Relaxed surfaces of SrGeCuLiSe4 (I-4)

Miller indices refer to the conventional cell with roughly a = 6.7 Å, c = 8.1 Å. A slab's termination, or an adsorbate's site, needn't be the most stable one. Unless it was free, the lattice is the bulk crystal's, which may come from another functional.

A (100) slab (4 Cu, 4 Ge, 4 Li, 16 Se and 4 Sr atoms), relaxed in r2SCAN+rVV10:
32
Lattice="6.7815 0 0 0 8.1673 0 0 0 28.4249" pbc="T T F"
Se 1.046 5.705 7.575
Se 5.31 2.627 7.709
Ge 6.699 4.144 8.869
Sr 6.71 0.022 9.172
Li 2.94 5.302 9.214
Cu 3.699 2.453 9.409
Se 1.519 2.828 10.196
Se 5.363 5.382 10.433
Se 4.803 1.355 11.228
Se 1.924 6.848 11.195
Cu 6.7 6.162 12.375
Li 0.116 2.142 12.511
Ge 3.374 8.16 12.53
Sr 3.42 4.07 12.582
Se 4.783 6.766 13.799
Se 2.128 1.367 13.985
Se 1.263 5.45 14.44
Se 5.389 2.683 14.626
Sr 6.753 8.153 15.842
Ge 0.017 4.077 15.894
Li 3.275 6.225 15.914
Cu 3.472 2.078 16.05
Se 1.467 2.764 17.23
Se 5.369 5.439 17.196
Se 4.809 1.298 17.992
Se 1.872 6.911 18.229
Cu 6.473 6.536 19.016
Li 0.451 1.219 19.211
Sr 3.462 4.106 19.253
Ge 3.474 0.06 19.555
Se 4.862 6.711 20.716
Se 2.345 1.621 20.85

A (001) slab (3 Cu, 3 Ge, 3 Li, 12 Se and 3 Sr atoms), relaxed in r2SCAN+rVV10 with the first 10 atoms held:
24
Lattice="6.7815 0 0 0 6.7815 0 0 0 27.651" pbc="T T F"
Li 3.391 0 11.784
Cu 0 3.391 11.784
Se 1.304 1.426 12.472
Se 5.478 5.355 12.472
Ge 0 0 13.825
Sr 3.391 3.391 13.825
Se 5.355 1.304 15.179
Se 1.426 5.478 15.179
Cu 3.391 0 15.867
Li 0 3.391 15.867
Se 1.965 1.962 8.326
Se 4.817 4.82 8.326
Li 0 3.391 8.929
Ge 3.391 3.391 9.504
Sr 0 0 9.896
Se 4.82 2.128 10.988
Se 1.961 4.653 10.988
Se 2.131 1.965 16.615
Se 4.651 4.816 16.615
Sr 0 0 17.754
Ge 3.391 3.391 18.049
Cu 0 3.391 19.172
Se 4.929 2.108 19.339
Se 1.852 4.673 19.339

A (101) slab (6 Cu, 6 Ge, 6 Li, 24 Se and 6 Sr atoms), relaxed in r2SCAN+rVV10 with the first 22 atoms held:
48
Lattice="6.7815 0 0 0 10.6157 0 0 0 31.0522" pbc="T T F"
Se 5.478 3.272 12.271
Se 2.087 8.58 12.271
Sr 3.391 0.976 12.917
Sr 0 6.284 12.917
Se 1.964 3.909 13.659
Se 5.355 9.217 13.659
Cu 0 2.547 14.222
Cu 3.391 7.855 14.222
Se 1.304 0.762 15.293
Se 4.694 6.07 15.293
Ge 3.391 4.118 15.526
Ge 0 9.425 15.526
Se 4.817 2.244 15.665
Se 1.426 7.551 15.665
Li 3.391 0.381 16.83
Li 0 5.688 16.83
Se 2.087 4.248 17.488
Se 5.478 9.555 17.488
Sr 0 1.952 18.135
Sr 3.391 7.259 18.135
Se 5.355 4.885 18.876
Se 1.964 10.193 18.876
Sr 6.718 0.31 8.192
Se 5.297 3.07 8.372
Se 1.771 8.509 8.392
Cu 3.69 1.804 9.527
Cu 0.173 7.164 9.471
Se 1.356 5.177 10.058
Ge 6.734 3.33 10.25
Ge 3.29 8.438 10.229
Se 4.701 10.37 10.242
Se 4.83 6.657 10.266
Se 1.519 1.484 10.405
Li 3.423 4.701 11.469
Li 0.047 10.029 11.716
Cu 0.062 8.692 19.339
Cu 3.362 3.562 19.476
Se 4.782 1.635 20.421
Se 1.336 6.994 20.544
Se 1.348 3.197 20.808
Ge 6.717 5.11 20.815
Ge 3.395 10.356 20.783
Se 4.977 8.619 20.933
Li 0.081 10.557 21.357
Li 3.62 6.74 21.841
Sr 3.473 2.77 22.781
Se 5.395 5.149 22.775
Se 2.215 10.57 22.79

A (211) slab (4 Cu, 4 Ge, 4 Li, 16 Se and 4 Sr atoms), relaxed in r2SCAN+rVV10 with the first 13 atoms held:
32
Lattice="6.2985 0 0 1.6446 10.4876 0 0 0 26.2398" pbc="T T F"
Cu 3.149 5.481 11.432
Se 7.242 6.561 11.402
Se 5.888 10.118 11.842
Se 4.462 3.469 11.941
Sr 2.648 9.343 12.143
Li 0.502 2.716 12.854
Se 3.951 6.735 13.386
Ge 6.298 6.578 13.564
Se 1.946 1.031 14.245
Cu 5.797 10.439 14.275
Se 6.891 4.588 14.685
Se 7.11 8.427 14.785
Sr 3.651 3.813 14.986
Se 6.378 7.037 7.601
Ge 2.21 7.141 8.327
Se 4.547 1.574 8.47
Se 3.231 9.116 8.944
Se 3.131 5.143 8.966
Cu 0.187 0.463 9.131
Sr 6.207 4.33 9.359
Li 5.798 8.515 9.678
Ge 3.718 1.621 10.657
Se 1.359 1.858 10.654
Li 3.147 7.463 15.841
Se 4.936 1.227 16.355
Ge 1.013 1.034 16.471
Cu 6.444 4.56 17.036
Se 4.579 5.868 17.507
Sr 6.065 8.697 17.543
Se 3.064 9.47 17.611
Se 1.736 2.933 17.725
Li 4.236 3.403 18.179
